Relaxed structures: Cmcm ScGe2(010) on Ima2 Sr2In2O5(100)

5 cells of ScGe2(010) on 2 of Sr2In2O5(100), with [10-2] along [01-1]; the film is strained by −0.5% and −3.0% in the plane and +1.6% along its normal. The learned potential PET-MAD placed the film on the substrate, for up to three pairs of terminations. DFT then relaxed up to 6 Å on each side of the interface, with the rest of the substrate held and the rest of the film rigid, and the same atoms of each slab alone.

The interface (40 Ge, 24 In, 60 O, 20 Sc and 24 Sr atoms), relaxed in r2SCAN+rVV10:
168
Lattice="5.8194 6.0588 0 -5.8194 6.0588 0 0 0 53.76" pbc="T T F"
O -2.918 3.75 7.455
O 2.901 3.75 7.455
In -2.977 5.621 7.789
In 2.843 5.621 7.789
O -3.175 6.617 9.473
O 2.644 6.617 9.473
O -0.333 2.569 9.665
O -0.333 8.628 9.665
Sr -2.775 2.961 9.849
Sr -2.775 9.02 9.849
Sr 0.003 0.275 10.145
Sr 0.003 6.334 10.145
O -4.378 4.578 11.476
O 1.442 4.578 11.476
O -1.481 4.659 11.488
O 4.338 4.659 11.488
In -0.044 3.071 11.677
In -0.044 9.13 11.677
In -2.956 6.096 11.82
In 2.863 6.096 11.82
O 1.397 1.531 12.025
O 1.397 7.59 12.025
O -1.492 7.551 12.106
O 4.327 7.551 12.106
Sr -2.884 3.174 13.441
Sr 2.935 3.174 13.441
Sr 0.026 5.915 13.441
Sr 0.026 11.973 13.441
O -0.298 3.508 13.935
O -3.207 5.58 13.935
O 2.612 5.58 13.935
O -0.298 9.567 13.935
O -0.631 0.711 15.707
In 0.189 2.652 15.707
In -2.721 6.436 15.707
In 3.099 6.436 15.707
O -0.631 6.77 15.707
O -3.541 8.377 15.707
O 2.279 8.377 15.707
In 0.189 8.711 15.707
O -0.298 3.508 17.478
O -3.207 5.58 17.478
O 2.612 5.58 17.478
O -0.298 9.567 17.478
Sr -2.884 3.174 17.972
Sr 2.935 3.174 17.972
Sr 0.026 5.915 17.972
Sr 0.026 11.973 17.972
O 1.429 1.55 19.403
O -1.481 7.538 19.403
O 4.338 7.538 19.403
O 1.429 7.609 19.403
In -0.049 3.029 19.67
In -2.959 6.059 19.67
In 2.86 6.059 19.67
In -0.049 9.088 19.67
O 1.428 4.509 19.937
O -1.481 4.579 19.937
O 4.338 4.579 19.937
O 1.429 10.568 19.937
Sr 0.026 0.144 21.368
Sr 0.026 6.203 21.368
Sr -2.884 8.944 21.368
Sr 2.935 8.944 21.368
O -0.298 2.551 21.862
O -3.207 6.537 21.862
O 2.612 6.537 21.862
O -0.298 8.61 21.862
In 0.189 3.407 23.633
O -3.541 3.741 23.633
O 2.279 3.741 23.633
O -0.631 5.347 23.633
In -2.721 5.682 23.633
In 3.099 5.682 23.633
In 0.189 9.465 23.633
O -0.631 11.406 23.633
O -0.298 2.551 25.405
O -3.207 6.537 25.405
O 2.612 6.537 25.405
O -0.298 8.61 25.405
Sr 2.971 8.918 25.793
Sr -0.002 0.146 25.926
Sr 0.087 6.2 25.852
Sr -2.846 8.964 25.918
O -1.453 4.664 27.193
O 1.519 4.411 27.339
O 1.49 10.467 27.306
In -0.074 3.053 27.539
O 4.513 4.717 27.55
In -2.985 6.07 27.487
In 2.861 6.013 27.599
In -0.053 9.068 27.634
O 4.189 7.645 27.805
O 1.236 1.406 27.881
O 1.287 7.418 27.886
O -1.639 7.718 27.887
Sr -2.941 3.282 29.023
Sr -0.354 6.036 29.309
Sr 0.223 11.829 29.506
O -0.466 3.62 29.641
Sr -3.241 8.478 29.648
O -2.989 5.89 29.713
O 0.485 9.339 29.987
In 2.707 5.547 31.072
Sc -0.767 2.876 31.352
O 0.918 1.885 31.452
O 0.683 6.561 31.496
O 3.292 7.799 31.492
Sc 1.231 8.5 31.573
In -2.986 5.228 32.138
Sc 1.383 2.101 33.372
Sc 0.3 5.93 33.378
Sc 3.676 7.127 33.545
Ge 2.673 4.54 33.836
Ge 0.277 11.659 33.849
Ge -0.962 3.514 34.037
Ge -2.006 7.205 33.957
Ge 1.328 8.446 34.247
Ge -3.8 6.341 35.54
Ge 0.866 4.005 35.636
Ge 4.353 5.139 35.592
Ge -2.644 2.821 35.824
Ge -0.344 7.642 35.834
Sc -0.289 1.537 36.385
Sc -1.501 5.214 36.404
Sc 2.028 6.379 36.394
Sc -2.659 8.839 36.411
Sc 0.827 10.1 36.456
Ge 1.426 2.183 38.635
Ge -0.903 3.396 38.576
Ge -3.23 4.606 38.635
Ge 2.588 4.608 38.576
Ge -5.559 5.819 38.576
Ge 0.262 5.818 38.635
Ge -2.067 7.031 38.576
Ge 3.753 7.029 38.635
Ge 1.425 8.243 38.576
Ge -0.902 9.453 38.635
Sc -2.645 2.789 40.828
Sc 0.847 4.001 40.828
Sc 4.338 5.213 40.828
Sc -3.809 6.424 40.828
Sc -0.317 7.636 40.828
Ge -0.317 1.578 41.559
Ge -1.481 5.214 41.559
Ge 2.011 6.425 41.559
Ge -2.645 8.849 41.559
Ge 0.847 10.061 41.559
Ge 1.428 2.182 43.258
Ge -3.228 4.606 43.258
Ge 0.264 5.818 43.258
Ge 3.755 7.029 43.258
Ge -0.9 9.453 43.258
Sc -0.899 3.394 43.926
Sc 2.592 4.606 43.926
Sc -5.555 5.817 43.926
Sc -2.063 7.029 43.926
Sc 1.429 8.241 43.926
Ge -0.323 1.581 46.218
Ge -2.645 2.793 46.239
Ge 0.846 4.004 46.239
Ge -1.487 5.216 46.218
Ge 4.338 5.216 46.239
Ge -3.809 6.428 46.239
Ge 2.005 6.428 46.218
Ge -0.318 7.64 46.239
Ge -2.651 8.852 46.218
Ge 0.841 10.063 46.218

The strained slab of Cmcm ScGe2(010) alone (40 Ge and 20 Sc atoms), relaxed in r2SCAN+rVV10:
60
Lattice="5.8194 6.0588 0 -5.8194 6.0588 0 0 0 25.92" pbc="T T F"
Sc 1.423 2.205 6.623
Sc -3.233 4.628 6.623
Sc 0.259 5.84 6.623
Sc 3.75 7.052 6.623
Sc -0.905 9.475 6.623
Ge -0.905 3.417 6.959
Ge 2.587 4.628 6.959
Ge -5.561 5.84 6.958
Ge -2.069 7.052 6.959
Ge 1.423 8.264 6.959
Ge -2.651 2.811 8.777
Ge 0.841 4.022 8.777
Ge 4.332 5.234 8.777
Ge -3.815 6.446 8.777
Ge -0.323 7.657 8.777
Sc -0.323 1.599 9.48
Sc -1.487 5.234 9.48
Sc 2.004 6.446 9.48
Sc -2.651 8.869 9.48
Sc 0.841 10.081 9.48
Ge -0.907 3.417 11.639
Ge 2.585 4.629 11.639
Ge -5.562 5.841 11.639
Ge -2.071 7.053 11.639
Ge 1.421 8.264 11.639
Ge 1.422 2.204 11.697
Ge -3.233 4.627 11.697
Ge 0.258 5.839 11.697
Ge 3.75 7.051 11.697
Ge -0.905 9.474 11.697
Sc -2.648 2.81 13.89
Sc 0.843 4.022 13.89
Sc 4.335 5.234 13.89
Sc -3.812 6.446 13.89
Sc -0.321 7.657 13.89
Ge -0.32 1.599 14.621
Ge -1.484 5.235 14.621
Ge 2.007 6.447 14.621
Ge -2.648 8.87 14.621
Ge 0.844 10.082 14.621
Ge 1.424 2.204 16.321
Ge -3.231 4.627 16.321
Ge 0.26 5.839 16.321
Ge 3.752 7.051 16.321
Ge -0.904 9.474 16.321
Sc -0.903 3.415 16.988
Sc 2.589 4.627 16.988
Sc -5.558 5.838 16.988
Sc -2.067 7.05 16.988
Sc 1.425 8.262 16.988
Ge -0.326 1.603 19.281
Ge -2.649 2.814 19.301
Ge 0.843 4.026 19.301
Ge -1.49 5.238 19.281
Ge 4.335 5.237 19.301
Ge -3.813 6.449 19.301
Ge 2.002 6.45 19.281
Ge -0.321 7.661 19.301
Ge -2.654 8.873 19.281
Ge 0.838 10.085 19.281

The interface (40 Ge, 24 In, 60 O, 20 Sc and 24 Sr atoms), relaxed in r2SCAN+rVV10:
168
Lattice="5.8194 6.0588 0 -5.8194 6.0588 0 0 0 51.84" pbc="T T F"
O -2.918 3.75 6.684
O 2.901 3.75 6.684
In -2.977 5.621 7.019
In 2.843 5.621 7.019
O -3.175 6.617 8.702
O 2.644 6.617 8.702
O -0.333 2.569 8.895
O -0.333 8.628 8.895
Sr -2.775 2.961 9.078
Sr -2.775 9.02 9.078
Sr 0.003 0.275 9.374
Sr 0.003 6.334 9.374
O -4.378 4.578 10.705
O 1.442 4.578 10.705
O -1.481 4.659 10.717
O 4.338 4.659 10.717
In -0.044 3.071 10.906
In -0.044 9.13 10.906
In -2.956 6.096 11.049
In 2.863 6.096 11.049
O 1.397 1.531 11.254
O -1.492 7.551 11.335
O 1.397 7.59 11.254
O 4.327 7.551 11.335
Sr -2.884 3.174 12.67
Sr 2.935 3.174 12.67
Sr 0.026 5.915 12.67
Sr 0.026 11.973 12.67
O -0.298 3.508 13.164
O -3.207 5.58 13.164
O 2.612 5.58 13.164
O -0.298 9.567 13.164
O -0.631 0.711 14.936
In 0.189 2.652 14.936
In -2.721 6.436 14.936
In 3.099 6.436 14.936
O -0.631 6.77 14.936
O -3.541 8.377 14.936
O 2.279 8.377 14.936
In 0.189 8.711 14.936
O -0.298 3.508 16.707
O -3.207 5.58 16.707
O 2.612 5.58 16.707
O -0.298 9.567 16.707
Sr -2.884 3.174 17.201
Sr 2.935 3.174 17.201
Sr 0.026 5.915 17.201
Sr 0.026 11.973 17.201
O 1.429 1.55 18.632
O -1.481 7.538 18.632
O 4.338 7.538 18.632
O 1.429 7.609 18.632
In -0.049 3.029 18.899
In -2.959 6.059 18.899
In 2.86 6.059 18.899
In -0.049 9.088 18.899
O 1.428 4.509 19.166
O -1.481 4.579 19.166
O 4.338 4.579 19.166
O 1.429 10.568 19.166
Sr 0.026 0.144 20.597
Sr 0.026 6.203 20.597
Sr -2.884 8.944 20.597
Sr 2.935 8.944 20.597
O -0.298 2.551 21.091
O -3.207 6.537 21.091
O 2.612 6.537 21.091
O -0.298 8.61 21.091
In 0.189 3.407 22.862
O -3.541 3.741 22.862
O 2.279 3.741 22.862
O -0.631 5.347 22.862
In -2.721 5.682 22.862
In 3.099 5.682 22.862
In 0.189 9.465 22.862
O -0.631 11.406 22.862
O -0.298 2.551 24.634
O -3.207 6.537 24.634
O 2.612 6.537 24.634
O -0.298 8.61 24.634
Sr 0.027 0.155 25.125
Sr 0.056 6.2 25.097
Sr -2.901 8.94 25.106
Sr 2.947 8.945 25.119
O 1.436 4.476 26.518
O -1.447 4.626 26.493
O 1.439 10.575 26.608
O 4.359 4.6 26.659
In -0.074 3.042 26.789
In -2.936 6.071 26.79
In 2.836 6.059 26.833
In -0.036 9.108 26.768
O 1.406 1.543 26.984
O -1.485 7.603 27.106
O 1.388 7.6 27.073
O 4.312 7.553 27.136
Sr 2.958 3.145 28.475
Sr -0.117 5.975 28.541
Sr -3 3.155 28.586
Sr -5.68 6.061 28.555
O 2.394 5.524 28.933
O -0.519 3.534 29
O -2.977 5.637 28.956
O -0.053 9.599 29.153
O 1.451 1.97 29.973
Ge 0.062 2.935 30.569
In -3.131 6.497 30.833
O 1.844 8.227 30.793
In 2.768 5.902 30.869
Ge 0.272 9.23 30.868
Ge -0.912 1.07 31.927
Ge 0.142 5.116 32.095
Ge -1.28 7.855 32.141
Ge -4.919 5.132 32.367
Ge 3.307 3.936 32.581
Ge 2.663 8.172 32.607
Ge -2.396 4.418 32.738
Ge 1.066 3.109 33.264
Sc 2.605 5.913 34.565
Sc 0.267 0.998 34.692
Sc -2.039 8.377 34.817
Sc 1.506 9.62 34.77
Sc -0.8 4.729 34.865
Ge -2 2.299 35.514
Ge -3.176 5.966 35.503
Ge 0.329 7.169 35.488
Ge -0.89 10.783 35.481
Ge 1.485 3.516 35.685
Ge -0.263 2.909 37.211
Ge 3.229 4.12 37.211
Ge -4.918 5.332 37.211
Ge -1.426 6.544 37.211
Ge 2.065 7.756 37.211
Sc -2.591 4.122 37.942
Sc 0.9 5.333 37.942
Sc 4.392 6.545 37.942
Sc -3.755 7.757 37.942
Sc -0.263 8.969 37.942
Ge -2.013 2.304 40.135
Ge 1.479 3.515 40.135
Ge -3.177 5.939 40.135
Ge 0.315 7.151 40.135
Ge -0.849 10.786 40.135
Ge 0.316 1.09 40.194
Ge -0.848 4.726 40.194
Ge 2.644 5.937 40.194
Ge -2.012 8.361 40.194
Ge 1.48 9.572 40.194
Sc -0.259 2.904 42.351
Sc 3.232 4.115 42.351
Sc -4.915 5.327 42.351
Sc -1.423 6.539 42.351
Sc 2.068 7.751 42.351
Ge -2.587 4.117 43.148
Ge 0.905 5.329 43.148
Ge 4.396 6.54 43.148
Ge -3.751 7.752 43.148
Ge -0.259 8.964 43.148
Ge 0.324 1.09 44.963
Ge -0.84 4.725 44.963
Ge 2.652 5.937 44.963
Ge -2.003 8.361 44.963
Ge 1.488 9.572 44.963
Sc -2.004 2.302 45.212
Sc 1.488 3.514 45.212
Sc -3.167 5.937 45.212
Sc 0.324 7.149 45.212
Sc -0.84 10.784 45.212

The strained slab of Cmcm ScGe2(010) alone (40 Ge and 20 Sc atoms), relaxed in r2SCAN+rVV10:
60
Lattice="5.8194 6.0588 0 -5.8194 6.0588 0 0 0 25.92" pbc="T T F"
Ge -2.633 4.145 6.642
Ge 0.859 5.357 6.645
Ge 4.351 6.569 6.644
Ge -3.796 7.781 6.648
Ge -0.306 8.992 6.648
Ge -0.305 2.935 6.67
Ge 3.187 4.146 6.677
Ge -4.96 5.357 6.676
Ge -1.469 6.571 6.675
Ge 2.023 7.781 6.673
Sc 0.277 1.116 8.886
Sc -0.887 4.751 8.885
Sc 2.605 5.963 8.886
Sc -2.05 8.387 8.888
Sc 1.441 9.598 8.886
Ge -2.05 2.328 9.604
Ge 1.441 3.54 9.604
Ge -3.215 5.963 9.604
Ge 0.277 7.175 9.604
Ge -0.886 10.81 9.604
Ge -0.304 2.933 11.299
Ge 3.188 4.145 11.299
Ge -4.959 5.357 11.299
Ge -1.468 6.568 11.299
Ge 2.024 7.78 11.299
Sc -2.632 4.146 12.03
Sc 0.859 5.358 12.03
Sc 4.351 6.569 12.03
Sc -3.796 7.781 12.03
Sc -0.305 8.993 12.03
Ge -2.054 2.328 14.223
Ge 1.438 3.54 14.223
Ge -3.218 5.963 14.223
Ge 0.274 7.175 14.223
Ge -0.89 10.81 14.223
Ge 0.275 1.115 14.282
Ge -0.889 4.75 14.282
Ge 2.603 5.962 14.282
Ge -2.053 8.385 14.282
Ge 1.439 9.597 14.282
Sc -0.301 2.928 16.439
Sc 3.191 4.14 16.439
Sc -4.956 5.351 16.439
Sc -1.464 6.563 16.439
Sc 2.027 7.775 16.439
Ge -2.628 4.141 17.236
Ge 0.863 5.353 17.236
Ge 4.355 6.565 17.236
Ge -3.792 7.777 17.236
Ge -0.3 8.988 17.236
Ge 0.283 1.114 19.051
Ge -0.881 4.75 19.051
Ge 2.611 5.961 19.051
Ge -2.045 8.385 19.051
Ge 1.447 9.597 19.051
Sc -2.045 2.326 19.301
Sc 1.447 3.538 19.301
Sc -3.209 5.962 19.301
Sc 0.283 7.173 19.301
Sc -0.881 10.809 19.301
